Relaxed structures from a DFT study of these cases:
- an O vacancy with added H and F near the interface of amorphous SiO2 on amorphous InGaZnO4 (model 2)
- an O vacancy near the interface of amorphous SiO2 on amorphous InGaZnO4 (model 2)

They can include metastable forms and reference structures, such as a clean host or a free molecule. Learned potentials proposed many of the starting structures, and made any amorphous part.

A periodic cell (FGa20HIn20O149Si35Zn20), relaxed in r2SCAN:
246
Lattice="11 0 0 0 11 0 0 0 26.7144" pbc="T T T"
O 6.974 1.426 0.149
In 8.379 5.754 0.072
In 10.985 9.034 0.076
Zn 9.014 1.157 0.235
O 3.519 9.045 0.162
O 7.242 3.925 0.518
Zn 10.721 3.51 0.614
O 6.692 6.882 0.735
O 6.802 9.465 0.902
Zn 5.892 0.149 0.988
O 9.736 10.55 0.997
Ga 2.539 10.515 1.114
Zn 2.65 7.556 1.244
O 9.731 7.824 1.315
Zn 2.346 2.547 1.728
O 3.95 6.236 1.684
O 4.223 0.045 1.798
O 9.531 2.408 1.785
O 1.432 9.173 1.817
O 1.012 4.071 2.013
O 9.064 5.327 2.081
O 1.618 0.846 2.16
In 8.485 9.239 2.279
Zn 10.696 6.559 2.357
Zn 10.557 0.731 2.451
In 7.887 3.438 2.584
In 5.712 6.66 2.588
O 1.481 6.831 2.939
O 3.527 3.325 2.962
In 2.831 5.242 3.186
O 6.597 2.008 3.367
O 7.46 7.645 3.45
Ga 4.56 10.264 3.47
O 8.932 10.835 3.545
O 6.744 5.071 3.637
Ga 1.615 8.588 3.64
O 3.523 8.758 3.699
O 6.364 10.2 3.748
In 0.051 3.616 3.795
Ga 8.483 5.987 3.829
Zn 4.812 2.402 4.016
Zn 1.912 0.832 4.264
O 0.159 1.645 4.251
Ga 7.357 0.68 4.441
O 9.137 4.076 4.401
O 4.432 6.261 4.406
O 10.061 6.74 4.417
O 3.855 0.634 4.489
O 0.908 10.019 4.615
O 1.535 4.643 5.074
Zn 6.882 8.691 5.109
Zn 10.077 0.11 5.155
Ga 5.722 5.153 5.327
Ga 3.712 7.725 5.438
O 1.784 7.78 5.539
O 4.557 3.651 5.594
O 8.63 1.371 5.658
O 5.02 9.028 5.947
Ga 2.756 3.619 6.127
In 0.234 6.333 6.123
O 6.646 6.756 6.113
O 8.307 9.588 6.086
O 6.174 0.971 6.229
O 2.353 1.802 6.28
In 9.036 3.276 6.429
O 7.031 4.244 6.4
In 4.298 0.088 6.508
Ga 1.084 9.488 6.455
O 10.975 10.978 6.933
O 3.983 6.676 7.004
O 9.543 5.331 7.107
Zn 6.142 2.702 7.25
O 2.685 9.896 7.249
Zn 7.861 0.418 7.294
Ga 7.738 5.824 7.303
Ga 0.881 1.492 7.41
O 10.885 3.034 7.443
O 10.87 8.33 7.436
Zn 5.558 7.768 7.477
Ga 9.055 8.863 7.561
O 2.78 4.114 7.891
O 8.031 2.3 8.137
O 1.069 6.104 8.173
Ga 2.969 5.96 8.329
O 8.217 7.432 8.356
O 4.401 0.64 8.582
Zn 0.105 4.469 8.747
O 8.382 10.151 8.773
Zn 3.326 2.51 8.869
O 5.385 3.068 8.983
O 7.2 5.277 9.038
O 5.428 8.787 9.023
O 1.645 1.435 9.092
Ga 0.671 7.827 9.214
In 3.529 9.73 9.159
O 2.585 7.763 9.517
Ga 8.562 2.739 9.823
O 4.174 5.764 9.759
Ga 8.745 6.189 9.789
Ga 5.659 4.661 9.859
O 0.527 9.591 10.018
Zn 9.856 10.575 9.996
O 9.9 1.515 10.209
O 9.465 4.405 10.17
O 10.368 7.063 10.245
In 7.055 8.968 10.267
In 5.249 1.344 10.434
Ga 0.647 1.979 10.511
O 0.983 3.831 10.726
O 3.681 2.68 10.861
O 3.506 10.629 11.043
O 7.302 2.2 11.106
Ga 3.706 7.074 11.082
O 7.946 7.16 11.167
O 6.119 10.63 11.321
O 8.756 9.755 11.506
Ga 2.653 3.935 11.617
O 5.967 4.791 11.668
In 1.585 10.122 11.744
O 5.336 7.842 11.783
Zn 10.555 4.694 11.919
O 0.887 1.097 12.089
O 2.967 5.695 12.183
O 2.741 8.275 12.242
In 9.685 7.969 12.264
In 7.712 0.465 12.364
Zn 6.731 3.408 12.749
In 6.743 6.43 12.695
In 4.443 9.636 12.685
O 10.796 6.314 12.883
Zn 1.542 6.987 13.143
O 0.296 9.078 13.272
O 2.306 3.499 13.365
O 6.183 1.738 13.467
O 10.214 3.46 13.568
O 7.971 4.781 13.584
O 9.017 0.709 13.849
O 2.443 10.451 13.803
In 0.83 2.097 13.891
O 8.062 7.648 13.884
H 5.238 4.599 14.092
In 3.539 4.925 14.219
O 5.497 10.403 14.257
F 5.289 7.09 14.357
Si 1.133 9.83 14.479
Si 9.086 4.094 14.576
Si 5.567 0.938 14.755
O 0.185 0.058 15.018
O 2.432 6.562 15.022
O 4.141 1.589 15.198
Si 9.546 10.99 15.159
O 8.199 3.014 15.406
Si 8.178 8.145 15.422
O 9.041 9.489 15.379
O 1.585 2.408 15.725
O 1.377 8.845 15.736
O 9.823 4.947 15.769
Si 5.303 7.565 15.924
O 6.564 1.087 16.044
O 4 8.476 16.015
Si 2.514 7.772 16.115
O 6.684 8.315 16.091
Si 3.102 2.365 16.153
O 3.713 3.95 16.255
O 9.176 0.816 16.489
Si 7.93 1.84 16.48
O 8.903 7.197 16.485
O 5.092 6.171 16.711
Si 9.386 5.793 17.086
Si 4.601 4.76 17.376
O 3.126 1.813 17.66
O 2.392 7.408 17.675
O 5.877 3.917 17.805
O 8.196 5.064 17.904
O 7.907 2.414 17.989
O 10.53 6.116 18.184
O 0.703 0.738 18.436
Si 7.342 3.831 18.495
O 3.662 4.942 18.645
Si 1.989 1.712 18.794
O 1.409 3.156 19.24
Si 2.479 7.889 19.224
O 9.84 9.722 19.287
O 2.884 9.438 19.424
Si 10.812 0.012 19.593
Si 10.799 6.495 19.747
O 1.055 7.5 19.854
O 2.855 1.047 19.996
O 7.288 3.861 20.102
O 3.588 7.077 20.058
Si 3.78 5.486 20.17
O 9.87 1.095 20.366
O 0.093 5.088 20.517
O 9.616 7.368 20.453
Si 2.51 10.569 20.54
Si 1.252 3.951 20.646
Si 9.25 8.943 20.633
O 0.914 10.496 20.678
O 5.233 5.288 20.773
O 2.639 4.719 21.009
O 7.659 9.024 20.991
Si 6.462 4.449 21.37
Si 9.367 0.557 21.821
O 0.989 2.819 21.772
O 7.746 0.516 21.938
O 9.784 9.939 21.862
O 3.173 10.407 21.974
O 5.835 3.248 22.244
O 7.359 5.447 22.233
O 5.627 9.853 22.348
Si 7.216 9.987 22.256
O 10.036 1.491 22.952
Si 4.368 10.591 23.025
Si 0.462 2.24 23.18
O 4.819 1.103 23.348
O 9.626 4.972 23.393
O 8.811 7.385 23.368
Si 8.261 5.855 23.509
Si 5.276 2.621 23.606
O 7.819 9.7 23.742
O 1.383 1.198 24.034
O 3.933 3.366 24.185
O 0.482 3.471 24.212
O 0.939 6.001 24.284
Si 8.864 8.639 24.395
O 3.867 9.92 24.395
Si 10.781 4.882 24.494
O 6.435 2.784 24.741
O 3.211 7.348 24.817
O 10.297 9.156 24.849
O 7.543 5.598 24.903
Si 2.047 6.374 25.404
Si 3.993 8.658 25.388
O 5.578 8.326 25.456
Si 1.201 1.26 25.661
Si 3.453 3.522 25.721
O 8.158 8.132 25.798
O 2.744 4.958 25.926
O 10.226 4.896 26.039
O 10.78 1.83 26.191
O 2.373 2.358 26.256
O 1.528 10.802 26.273
Si 6.359 2.885 26.364
O 1.289 7.148 26.602
Si 6.734 8.233 26.551
O 4.755 3.171 26.666

A periodic cell (FGa20HIn20O149Si35Zn20, charge +2), relaxed in r2SCAN:
246
Lattice="11 0 0 0 11 0 0 0 26.7144" pbc="T T T"
O 4.746 3.207 0.027
In 10.984 9.043 0.037
In 8.426 5.841 0.12
O 3.512 9.059 0.143
O 6.998 1.501 0.213
Zn 9.029 1.188 0.257
Zn 10.754 3.537 0.62
O 7.24 4.003 0.593
O 6.694 6.935 0.735
Zn 5.883 0.189 0.939
O 6.787 9.506 0.911
O 9.741 10.554 0.989
Ga 2.545 10.509 1.094
Zn 2.675 7.561 1.235
O 9.726 7.806 1.271
Zn 2.385 2.538 1.734
O 3.963 6.236 1.701
O 4.231 0.056 1.788
O 1.448 9.171 1.828
O 9.598 2.433 1.852
O 1.063 4.075 2.025
O 9.111 5.351 2.123
O 1.626 0.838 2.162
In 8.492 9.246 2.248
Zn 10.729 6.593 2.348
Zn 10.588 0.712 2.445
In 7.931 3.473 2.605
In 5.745 6.649 2.582
O 1.5 6.829 2.976
O 3.495 3.288 3.067
In 2.846 5.233 3.18
O 6.652 2.041 3.409
O 7.487 7.662 3.447
Ga 4.607 10.277 3.45
O 8.989 10.825 3.544
Ga 1.662 8.589 3.636
O 6.797 5.093 3.677
O 3.574 8.767 3.712
In 0.077 3.566 3.772
O 6.406 10.219 3.775
Ga 8.529 6.025 3.851
Zn 4.867 2.405 4.038
Zn 1.975 0.796 4.203
O 0.242 1.624 4.33
Ga 7.433 0.687 4.413
O 9.204 4.098 4.437
O 4.484 6.254 4.409
O 3.9 0.63 4.493
O 10.086 6.803 4.453
O 0.962 9.999 4.646
O 1.562 4.613 5.124
Zn 6.921 8.7 5.098
Zn 10.136 0.084 5.158
Ga 5.77 5.171 5.353
Ga 3.78 7.726 5.421
O 4.622 3.648 5.65
O 1.856 7.763 5.573
O 8.683 1.359 5.665
O 5.064 9.033 5.983
Ga 2.819 3.577 6.108
In 0.287 6.309 6.1
O 8.369 9.56 6.08
O 6.731 6.793 6.16
O 6.211 0.973 6.292
O 2.49 1.758 6.371
In 9.095 3.286 6.43
O 7.073 4.253 6.431
In 4.327 0.111 6.524
Ga 1.166 9.431 6.466
O 4.1 6.641 6.979
O 0.01 10.894 6.981
O 9.601 5.351 7.137
Zn 7.908 0.418 7.272
Zn 6.182 2.704 7.272
Ga 7.801 5.82 7.307
O 2.735 9.903 7.293
Ga 0.957 1.402 7.373
O 10.952 2.944 7.403
Zn 5.606 7.803 7.497
O 10.962 8.283 7.507
Ga 9.168 8.844 7.512
O 2.783 4.063 7.924
O 8.11 2.313 8.143
O 1.233 6.128 8.174
Ga 3.123 5.942 8.308
Zn 0.757 4.251 8.52
O 8.356 7.471 8.481
O 4.457 0.614 8.668
O 8.538 10.178 8.728
Zn 3.381 2.424 8.929
O 5.434 3.002 9.04
O 7.258 5.284 9.042
O 1.629 1.381 9.11
O 5.516 8.739 9.115
Ga 0.818 7.747 9.248
In 3.596 9.732 9.185
O 2.745 7.76 9.582
O 4.313 5.734 9.721
Ga 8.616 2.768 9.81
Ga 8.847 6.089 9.783
Zn 10.163 10.497 9.759
Ga 5.747 4.602 9.863
O 0.769 9.507 10.047
In 7.327 8.874 10.105
O 9.84 1.416 10.347
O 9.419 4.367 10.329
O 10.6 6.864 10.391
Ga 0.639 1.973 10.516
O 1.12 3.799 10.504
In 5.289 1.297 10.579
O 3.684 2.646 10.948
Ga 3.807 7.016 11.049
O 7.36 2.141 11.104
O 3.67 10.677 11.122
O 8.097 7.066 11.199
O 9.085 9.596 11.342
O 6.411 10.519 11.33
Zn 10.942 5.053 11.415
Ga 2.739 3.97 11.692
O 5.973 4.664 11.697
O 5.44 7.642 11.847
In 8.271 0.422 11.938
In 1.731 10.114 11.853
O 0.815 0.988 12.028
O 2.825 5.772 11.995
In 9.798 7.832 12.331
O 2.942 8.412 12.378
In 4.84 9.541 12.433
Zn 6.753 3.226 12.709
In 6.849 6.242 12.665
O 0.029 6.112 13.03
O 1.816 3.583 13.209
Zn 1.844 7.032 13.181
O 5.733 1.734 13.269
O 0.324 8.974 13.338
O 7.904 4.504 13.694
O 8.319 0.292 13.943
In 1.013 1.787 13.936
O 8.209 7.367 13.861
O 10.222 3.165 14.005
O 1.997 10.825 14.05
O 4.885 10.559 14.34
F 5.251 6.317 14.398
Si 5.15 1.212 14.648
In 0.744 4.767 14.6
Si 0.818 9.881 14.615
Si 8.957 3.845 14.741
O 3.704 1.856 15.001
H 4.318 10.074 14.966
O 10.703 0.013 15.055
O 1.859 6.497 15.183
Si 9.082 10.753 15.226
Si 8.013 7.895 15.382
O 3.797 8.21 15.497
O 8.979 9.163 15.509
O 6.421 8.265 15.558
O 8.09 2.913 15.707
O 1.438 3.044 15.688
Si 5.133 7.319 15.679
O 9.793 4.929 15.78
O 1.271 8.979 15.866
O 6.065 1.313 15.98
Si 2.98 2.785 16.124
Si 2.303 7.76 16.105
O 3.84 4.154 16.249
O 8.537 0.467 16.554
Si 7.514 1.705 16.609
O 8.31 6.844 16.565
O 5.057 6.375 16.947
Si 9.261 5.69 17.184
O 2.897 1.963 17.489
Si 4.614 4.894 17.463
O 2.523 7.553 17.668
O 5.951 4.141 17.865
O 7.483 2.163 18.149
O 8.475 4.635 18.079
O 10.429 6.318 18.097
O 0.59 0.845 18.389
Si 7.288 3.691 18.641
Si 1.882 1.816 18.732
O 3.631 4.945 18.714
O 1.323 3.247 19.229
Si 2.51 7.969 19.249
O 9.802 9.809 19.272
O 2.923 9.507 19.474
Si 10.759 0.103 19.59
Si 10.761 6.608 19.698
O 2.839 1.135 19.842
O 1.036 7.586 19.755
O 3.561 7.109 20.099
O 7.221 3.802 20.228
Si 3.732 5.516 20.236
O 9.824 1.181 20.375
O 0.033 5.183 20.429
O 9.592 7.462 20.428
Si 2.511 10.7 20.509
Si 1.169 4.03 20.646
Si 9.213 9.032 20.622
O 0.913 10.613 20.629
O 5.172 5.285 20.856
O 2.549 4.786 21.045
O 7.626 9.1 20.98
Si 6.393 4.443 21.471
Si 9.326 0.628 21.831
O 0.897 2.897 21.768
O 9.771 10.016 21.841
O 7.707 0.579 21.94
O 3.172 10.664 21.95
O 5.768 3.228 22.318
O 7.302 5.443 22.313
O 5.583 9.911 22.333
Si 7.173 10.05 22.251
O 10.001 1.538 22.974
Si 4.341 10.645 23.046
Si 0.427 2.288 23.192
O 9.612 5.022 23.419
O 8.759 7.425 23.36
O 4.857 1.089 23.546
Si 8.239 5.892 23.552
Si 5.266 2.633 23.709
O 7.798 9.754 23.725
O 1.361 1.243 24.036
O 0.461 3.502 24.24
O 3.914 3.381 24.253
O 0.936 6.024 24.302
O 3.767 9.861 24.323
Si 8.84 8.687 24.377
Si 10.768 4.918 24.517
O 6.437 2.873 24.816
O 10.287 9.183 24.817
O 3.237 7.303 24.851
O 7.563 5.654 24.97
Si 2.041 6.372 25.429
O 5.574 8.392 25.44
Si 3.977 8.656 25.365
Si 1.191 1.276 25.666
Si 3.44 3.537 25.784
O 8.15 8.212 25.798
O 2.699 4.954 25.992
O 10.236 4.929 26.072
O 10.779 1.853 26.216
O 2.375 2.349 26.298
O 1.509 10.811 26.27
Si 6.363 2.96 26.437
Si 6.722 8.283 26.542
O 1.289 7.171 26.619

A periodic cell (FGa20HIn20O149Si35Zn20), relaxed in r2SCAN:
246
Lattice="11 0 0 0 11 0 0 0 26.7144" pbc="T T T"
O 6.966 1.43 0.146
In 8.375 5.744 0.058
In 10.988 9.036 0.072
Zn 9.014 1.153 0.213
O 3.529 9.058 0.168
O 7.231 3.928 0.523
Zn 10.719 3.505 0.598
O 6.708 6.882 0.745
O 6.804 9.465 0.903
Zn 5.883 0.143 0.97
O 9.735 10.55 0.987
Ga 2.533 10.533 1.096
Zn 2.659 7.572 1.25
O 9.743 7.825 1.319
Zn 2.339 2.558 1.711
O 3.95 6.243 1.69
O 4.218 0.06 1.793
O 9.527 2.403 1.771
O 1.439 9.188 1.816
O 0.999 4.082 2.007
O 9.058 5.323 2.074
O 1.61 0.857 2.153
Zn 10.704 6.537 2.336
In 8.49 9.226 2.272
Zn 10.55 0.73 2.438
In 7.88 3.429 2.573
In 5.712 6.657 2.591
O 1.48 6.837 2.942
O 3.512 3.326 2.962
In 2.831 5.247 3.191
O 6.585 2 3.359
O 7.453 7.639 3.458
Ga 4.542 10.271 3.462
O 8.923 10.82 3.538
O 6.738 5.062 3.64
Ga 1.61 8.594 3.64
O 3.516 8.765 3.722
In 0.05 3.61 3.788
Ga 8.476 5.98 3.815
O 6.34 10.183 3.758
Zn 4.799 2.397 4.014
O 0.146 1.639 4.249
Zn 1.9 0.83 4.254
Ga 7.342 0.66 4.414
O 9.129 4.059 4.386
O 4.428 6.265 4.415
O 10.055 6.722 4.404
O 3.837 0.63 4.492
O 0.886 10.016 4.62
O 1.528 4.635 5.075
Zn 6.849 8.673 5.113
Zn 10.074 0.104 5.152
Ga 5.714 5.141 5.328
Ga 3.703 7.721 5.459
O 1.773 7.782 5.54
O 8.602 1.329 5.643
O 4.546 3.647 5.588
O 5.014 9.011 5.995
Ga 2.752 3.615 6.139
In 0.236 6.333 6.09
O 6.633 6.727 6.137
O 8.276 9.556 6.093
O 6.143 0.963 6.228
O 2.359 1.794 6.298
In 9.003 3.235 6.386
O 7.018 4.212 6.403
In 4.265 0.087 6.523
Ga 1.053 9.478 6.464
O 10.964 10.977 6.949
O 3.957 6.665 7.022
O 9.53 5.307 7.098
Zn 7.816 0.376 7.272
Zn 6.123 2.674 7.259
Ga 7.72 5.784 7.323
O 2.658 9.879 7.252
Ga 0.886 1.486 7.427
O 10.856 3.005 7.394
O 10.823 8.306 7.417
Zn 5.544 7.734 7.508
Ga 9.004 8.815 7.566
O 2.783 4.122 7.896
O 8.031 2.262 8.119
O 1.024 6.08 8.149
Ga 2.944 5.958 8.36
O 8.165 7.398 8.394
O 4.43 0.525 8.614
Zn 10.916 4.523 8.593
O 8.334 10.124 8.767
Zn 3.316 2.564 8.938
O 5.351 2.997 8.991
O 7.207 5.196 9.049
O 1.658 1.481 9.107
O 5.383 8.646 9.129
Ga 0.628 7.779 9.197
In 3.5 9.647 9.155
O 2.546 7.682 9.492
Ga 8.606 2.681 9.787
O 4.173 5.723 9.79
Ga 8.69 6.149 9.849
Ga 5.647 4.592 9.865
O 0.547 9.579 9.924
Zn 9.878 10.552 9.889
O 9.51 4.357 10.14
O 9.955 1.482 10.199
O 10.301 7.068 10.246
In 7.045 8.898 10.298
In 5.182 1.227 10.482
Ga 0.691 2.012 10.559
O 3.694 2.628 10.924
O 1.086 3.783 10.974
O 3.475 10.588 11.037
O 7.359 2.081 11.071
Ga 3.686 6.999 11.126
O 7.859 7.078 11.237
O 8.793 9.694 11.434
O 6.081 10.529 11.45
O 6.015 4.665 11.645
In 1.511 10.094 11.698
Ga 2.785 3.894 11.824
Zn 10.592 4.65 11.932
O 5.256 7.777 11.966
O 0.892 1.08 12.121
O 2.631 8.234 12.159
In 7.8 0.382 12.276
O 3.027 5.674 12.3
In 9.631 7.912 12.307
Zn 6.895 3.314 12.65
In 4.308 9.55 12.693
In 6.654 6.321 12.82
O 10.749 6.273 12.882
Zn 1.51 6.909 13.15
O 0.28 9.059 13.245
O 6.112 1.706 13.399
O 10.355 3.394 13.594
O 2.657 3.474 13.603
O 8.069 4.614 13.567
O 2.434 10.45 13.737
In 1.028 2.114 13.901
O 8.012 7.626 13.889
O 8.701 0.369 14.03
H 5.441 5.486 13.964
Si 1.126 9.816 14.448
O 5.444 10.409 14.442
In 3.713 5.122 14.489
Si 9.211 4.027 14.587
Si 5.569 1.07 14.761
O 0.134 0.023 14.962
O 2.267 6.555 14.994
O 4.07 1.422 15.191
O 4.074 8.437 15.216
Si 9.53 10.778 15.245
Si 8.126 8.089 15.442
O 8.462 2.894 15.478
O 9.303 9.198 15.498
O 9.87 5.017 15.711
O 1.507 8.889 15.702
Si 5.286 9.355 15.732
O 1.569 2.264 15.814
Si 2.707 7.807 15.928
O 6.701 8.692 15.934
O 6.554 1.207 16.02
Si 3.104 2.249 16.197
O 3.828 3.723 16.242
O 4.71 6.008 16.262
Si 7.999 1.763 16.523
O 8.426 6.961 16.529
O 9.092 0.575 16.58
F 4.857 10.126 17.024
Si 9.364 5.767 17.066
Si 4.635 4.782 17.257
O 2.887 7.722 17.516
O 3.166 1.7 17.704
O 6.028 4.127 17.732
O 7.844 2.305 18.025
O 8.514 4.826 18.046
O 10.532 6.361 18.014
O 0.728 0.749 18.44
Si 7.394 3.777 18.513
O 3.731 4.91 18.585
Si 2.011 1.714 18.821
Si 2.695 8.004 19.097
O 1.443 3.179 19.198
O 9.819 9.786 19.279
O 1.198 7.604 19.529
O 3.069 9.528 19.468
Si 10.846 0.021 19.592
Si 10.914 6.633 19.576
O 3.677 7.095 19.983
O 2.814 1.112 20.096
O 7.272 3.781 20.117
Si 3.842 5.5 20.085
O 0.2 5.212 20.324
O 9.95 1.13 20.385
O 9.791 7.455 20.434
Si 1.293 4.032 20.572
Si 9.305 8.986 20.638
O 0.953 10.419 20.63
Si 2.549 10.593 20.574
O 5.275 5.307 20.74
O 2.694 4.76 20.949
O 7.715 9.02 21.014
Si 6.469 4.442 21.356
Si 9.406 0.597 21.824
O 0.955 2.963 21.751
O 7.783 0.533 21.928
O 9.828 9.983 21.872
O 3.171 10.433 22.029
O 7.389 5.433 22.21
O 5.817 3.273 22.254
O 5.655 9.889 22.333
Si 7.249 10.006 22.251
O 10.057 1.554 22.948
Si 4.399 10.61 23.038
Si 0.482 2.317 23.152
O 4.841 1.12 23.373
O 9.645 4.984 23.39
O 8.811 7.39 23.361
Si 8.271 5.855 23.492
Si 5.273 2.645 23.613
O 7.836 9.717 23.744
O 1.399 1.252 23.999
O 3.926 3.382 24.191
O 0.516 3.509 24.232
O 0.938 6.041 24.291
Si 8.871 8.641 24.391
O 3.92 9.938 24.417
Si 10.793 4.911 24.497
O 6.433 2.812 24.747
O 3.211 7.371 24.819
O 10.306 9.151 24.847
O 7.55 5.598 24.887
Si 2.052 6.397 25.408
Si 4.008 8.667 25.395
O 5.584 8.304 25.466
Si 1.201 1.281 25.627
Si 3.446 3.54 25.723
O 8.168 8.133 25.797
O 2.746 4.98 25.93
O 10.233 4.914 26.043
O 10.774 1.834 26.167
O 1.536 10.825 26.245
O 2.361 2.38 26.255
Si 6.348 2.89 26.367
O 1.296 7.164 26.614
Si 6.745 8.228 26.554
O 4.745 3.179 26.672

A periodic cell (FGa20HIn20O149Si35Zn20, charge +2), relaxed in HSE06:
246
Lattice="11 0 0 0 11 0 0 0 26.7144" pbc="T T T"
In 8.372 5.688 0.021
In 0.033 9.034 0.03
O 3.566 9.071 0.093
Zn 9.039 1.151 0.202
O 6.988 1.409 0.178
Zn 10.755 3.506 0.609
O 7.248 3.905 0.552
O 6.73 6.857 0.696
Zn 5.898 0.065 0.891
O 6.864 9.423 0.898
O 9.784 10.549 0.96
Ga 2.586 10.515 1.066
Zn 2.742 7.579 1.209
O 9.843 7.857 1.326
Zn 2.388 2.575 1.716
O 4.029 6.269 1.718
O 4.267 0.013 1.789
O 9.565 2.395 1.776
O 1.526 9.168 1.808
O 1.035 4.074 2.028
O 9.097 5.345 2.049
O 1.665 0.852 2.118
In 8.574 9.233 2.233
Zn 10.793 6.527 2.284
Zn 10.608 0.74 2.397
In 7.97 3.46 2.592
In 5.81 6.655 2.574
O 3.512 3.324 3.041
O 1.554 6.819 2.963
In 2.922 5.269 3.193
O 6.675 2.066 3.415
O 7.525 7.669 3.43
Ga 4.622 10.288 3.472
O 9.014 10.823 3.52
Ga 1.694 8.578 3.616
O 6.84 5.102 3.666
O 3.594 8.78 3.738
In 0.154 3.592 3.825
Ga 8.571 6.022 3.789
O 6.417 10.235 3.79
Zn 4.875 2.423 4.031
Zn 1.984 0.757 4.139
O 0.273 1.629 4.283
Ga 7.475 0.691 4.357
O 9.242 4.064 4.391
O 4.528 6.279 4.415
O 10.137 6.741 4.405
O 3.903 0.646 4.494
O 0.988 9.986 4.619
Zn 10.16 0.114 5.138
O 1.598 4.625 5.136
Zn 6.94 8.71 5.095
Ga 5.813 5.183 5.34
Ga 3.8 7.743 5.429
O 8.674 1.36 5.649
O 4.637 3.689 5.624
O 1.864 7.769 5.573
O 5.079 9.052 5.994
Ga 2.856 3.601 6.125
In 0.296 6.329 6.091
O 8.378 9.565 6.093
O 6.74 6.792 6.164
O 6.186 1 6.347
O 2.542 1.788 6.419
In 9.098 3.288 6.407
O 7.098 4.256 6.43
In 4.321 0.142 6.535
Ga 1.189 9.443 6.451
O 0.051 10.917 6.934
O 4.084 6.684 6.998
O 9.611 5.357 7.082
Zn 7.89 0.415 7.251
Zn 6.216 2.722 7.314
O 10.974 2.962 7.342
Ga 7.825 5.828 7.3
O 2.751 9.917 7.299
Ga 0.977 1.419 7.365
Zn 5.617 7.81 7.495
O 10.968 8.307 7.496
Ga 9.175 8.857 7.525
O 2.795 4.1 7.931
O 8.14 2.327 8.146
O 1.221 6.146 8.18
Ga 3.108 5.978 8.319
Zn 0.768 4.251 8.496
O 8.368 7.477 8.478
O 4.455 0.619 8.704
O 8.519 10.178 8.736
Zn 3.374 2.441 8.935
O 7.224 5.33 9.026
O 1.619 1.414 9.109
O 5.427 3.025 9.069
O 5.519 8.727 9.133
Ga 0.779 7.759 9.248
In 3.624 9.726 9.182
O 2.71 7.792 9.61
O 4.29 5.769 9.735
Ga 8.617 2.756 9.83
Ga 8.793 6.114 9.812
Zn 10.089 10.538 9.833
Ga 5.728 4.641 9.861
In 7.311 8.909 10.11
O 0.675 9.5 10.064
O 9.355 4.388 10.347
O 9.861 1.451 10.371
O 10.553 6.882 10.395
Ga 0.648 1.977 10.534
O 1.091 3.81 10.492
In 5.251 1.303 10.588
O 3.669 2.662 10.974
O 7.347 2.114 11.108
Ga 3.768 7.027 11.073
O 3.616 10.644 11.118
O 8.048 7.112 11.215
Zn 10.901 5.069 11.397
O 9.007 9.637 11.389
O 6.329 10.514 11.36
Ga 2.689 3.971 11.702
O 5.99 4.709 11.687
In 1.678 10.086 11.812
O 5.364 7.651 11.931
In 8.128 0.41 12.039
O 0.854 0.982 12.047
O 2.805 5.766 12.007
In 9.761 7.864 12.342
O 2.87 8.422 12.397
In 4.765 9.549 12.483
Zn 6.734 3.264 12.691
In 6.814 6.28 12.694
O 10.971 6.14 13.016
O 1.695 3.6 13.175
Zn 1.812 7.01 13.188
O 5.804 1.737 13.295
O 0.292 9.049 13.334
O 7.86 4.516 13.729
In 0.93 1.81 13.943
O 8.175 7.402 13.88
O 8.283 0.202 14.009
O 10.151 3.147 14.014
O 1.988 10.871 14.155
O 4.521 10.71 14.278
H 3.512 10.712 14.394
F 5.307 6.265 14.51
Si 5.112 1.254 14.639
In 0.649 4.775 14.586
Si 0.796 9.89 14.647
Si 8.889 3.819 14.763
O 3.763 2.09 14.979
O 10.675 0.007 15.093
O 1.753 6.479 15.161
Si 9.063 10.711 15.294
Si 7.975 7.891 15.414
O 3.741 8.111 15.469
O 6.39 8.287 15.588
O 8.977 9.126 15.59
O 8.04 2.85 15.7
O 1.388 3.062 15.659
Si 5.113 7.328 15.736
O 9.735 4.894 15.793
O 1.249 8.952 15.862
O 6.041 1.196 15.96
Si 2.929 2.879 16.126
Si 2.26 7.71 16.084
O 3.631 4.317 16.368
O 8.518 0.442 16.608
Si 7.458 1.65 16.613
O 8.251 6.804 16.568
O 5.03 6.448 17.053
Si 9.21 5.665 17.191
O 2.873 1.966 17.432
O 5.985 4.114 17.521
Si 4.622 4.934 17.487
O 2.458 7.465 17.643
O 7.396 2.141 18.143
O 8.448 4.602 18.097
O 10.385 6.299 18.085
O 0.595 0.864 18.39
Si 7.181 3.696 18.526
Si 1.906 1.81 18.711
O 3.923 4.846 18.908
O 1.39 3.25 19.224
Si 2.479 7.932 19.206
O 9.838 9.806 19.259
O 2.87 9.479 19.385
Si 10.776 0.11 19.586
Si 10.739 6.575 19.679
O 1.027 7.53 19.748
O 2.881 1.096 19.781
O 6.882 3.916 20.064
O 3.562 7.118 20.054
O 9.825 1.168 20.372
O 10.995 5.139 20.389
Si 3.757 5.555 20.356
O 9.596 7.455 20.409
Si 2.531 10.667 20.447
Si 1.166 4.03 20.632
Si 9.244 9.027 20.599
O 0.937 10.635 20.62
O 7.662 9.098 20.956
O 2.495 4.849 21.053
O 5.072 5.432 21.233
Si 6.343 4.483 21.48
O 0.913 2.888 21.746
Si 9.356 0.609 21.832
O 9.804 10.001 21.823
O 3.227 10.579 21.867
O 7.744 0.551 21.971
O 7.454 5.369 22.189
O 5.838 3.204 22.307
O 5.638 9.87 22.32
Si 7.223 10.015 22.251
O 10.037 1.524 22.963
Si 4.374 10.599 22.984
Si 0.462 2.275 23.173
O 8.815 7.375 23.327
O 9.695 4.994 23.387
O 4.847 1.063 23.456
Si 8.308 5.836 23.475
Si 5.29 2.588 23.668
O 7.848 9.688 23.716
O 1.392 1.222 24.008
O 3.95 3.348 24.219
O 0.52 3.481 24.227
O 0.993 5.999 24.302
O 3.817 9.822 24.27
Si 8.889 8.619 24.361
Si 10.826 4.895 24.503
O 6.448 2.775 24.792
O 3.298 7.28 24.831
O 10.323 9.124 24.819
O 7.572 5.568 24.855
Si 4.034 8.637 25.33
Si 2.105 6.353 25.416
O 5.629 8.374 25.432
Si 1.218 1.266 25.636
Si 3.474 3.507 25.745
O 8.202 8.104 25.771
O 2.772 4.938 25.969
O 10.252 4.904 26.041
O 10.805 1.833 26.179
O 1.547 10.807 26.246
O 2.39 2.347 26.264
Si 6.364 2.86 26.407
Si 6.782 8.213 26.521
O 1.359 7.153 26.604
O 4.762 3.147 26.708
